Relaxed crystal structures

Zr(BH4)4 (P-43m), relaxed in r2SCAN+rVV10:
{"group": "P-43m", "cell": {"a": 5.767}, "sites": [["Zr", "1a", 0, 0, 0], ["B", "4e", 0.2307, 0.2307, 0.2307], ["H", "4e", 0.3495, 0.3495, 0.3495], ["H", "12i", 0.2617, 0.2617, 0.0192]]}

LiBH4 (P42/nmc), relaxed in r2SCAN+rVV10:
{"group": "P4_2/nmc", "origin": 1, "cell": {"a": 4.259, "c": 4.933}, "sites": [["Li", "2a", 0, 0, 0], ["B", "2b", 0, 0, 0.5], ["H", "8g", 0, 0.2362, 0.361]]}

LiBH4 (F-43m), relaxed in r2SCAN+rVV10:
{"group": "F-43m", "cell": {"a": 5.688}, "sites": [["Li", "4b", 0.5, 0.5, 0.5], ["B", "4a", 0, 0, 0], ["H", "16e", 0.1229, 0.1229, 0.1229]]}

Y(BH4)3 (P-43m), relaxed in r2SCAN+rVV10:
{"group": "P-43m", "cell": {"a": 5.585}, "sites": [["Y", "1a", 0, 0, 0], ["B", "3d", 0.5, 0, 0], ["H", "12i", 0.1291, 0.1291, 0.3823]]}

Th(BH4)4 (I422), relaxed in r2SCAN+rVV10:
{"group": "I422", "cell": {"a": 6.886, "c": 6.408}, "sites": [["Th", "2a", 0, 0, 0], ["B", "8j", 0.2072, 0.2928, 0.25], ["H", "16k", 0.1115, 0.3417, 0.0987], ["H", "16k", 0.1836, 0.1212, 0.2932]]}

U(BH4)4 (I422), relaxed in r2SCAN+rVV10:
{"group": "I422", "cell": {"a": 6.776, "c": 6.276}, "sites": [["U", "2a", 0, 0, 0], ["B", "8j", 0.2056, 0.2944, 0.25], ["H", "16k", 0.1112, 0.3455, 0.0943], ["H", "16k", 0.1817, 0.1185, 0.2885]]}

Th(BH4)4 (I-42m), relaxed in r2SCAN+rVV10:
{"group": "I-42m", "cell": {"a": 6.524, "c": 7.103}, "sites": [["Th", "2a", 0, 0, 0], ["B", "8i", 0.2733, 0.2733, 0.1926], ["H", "8i", 0.3991, 0.3991, 0.1459], ["H", "8i", 0.2566, 0.2566, 0.3628], ["H", "16j", 0.326, 0.1055, 0.1296]]}

Pa(BH4)4 (I-42m), relaxed in r2SCAN+rVV10:
{"group": "I-42m", "cell": {"a": 6.434, "c": 7.045}, "sites": [["Pa", "2a", 0, 0, 0], ["B", "8i", 0.2725, 0.2725, 0.191], ["H", "8i", 0.3991, 0.3991, 0.1407], ["H", "8i", 0.2587, 0.2587, 0.3633], ["H", "16j", 0.3233, 0.1006, 0.1287]]}

Pa(BH4)4 (I-42m), relaxed in r2SCAN:
{"group": "I-42m", "cell": {"a": 6.474, "c": 7.076}, "sites": [["Pa", "2a", 0, 0, 0], ["B", "8i", 0.2718, 0.2718, 0.191], ["H", "8i", 0.3973, 0.3973, 0.1399], ["H", "8i", 0.2594, 0.2594, 0.3627], ["H", "16j", 0.3212, 0.1005, 0.1298]]}

ScH2(BH4) (Pban), relaxed in r2SCAN+rVV10:
{"group": "Pban", "origin": 2, "cell": {"a": 3.587, "b": 6.244, "c": 5.083}, "sites": [["Sc", "2a", 0.25, 0.25, 0], ["B", "2d", 0.25, 0.25, 0.5], ["H", "4i", 0.25, 0.5834, 0], ["H", "8m", 0.0498, 0.136, 0.3659]]}
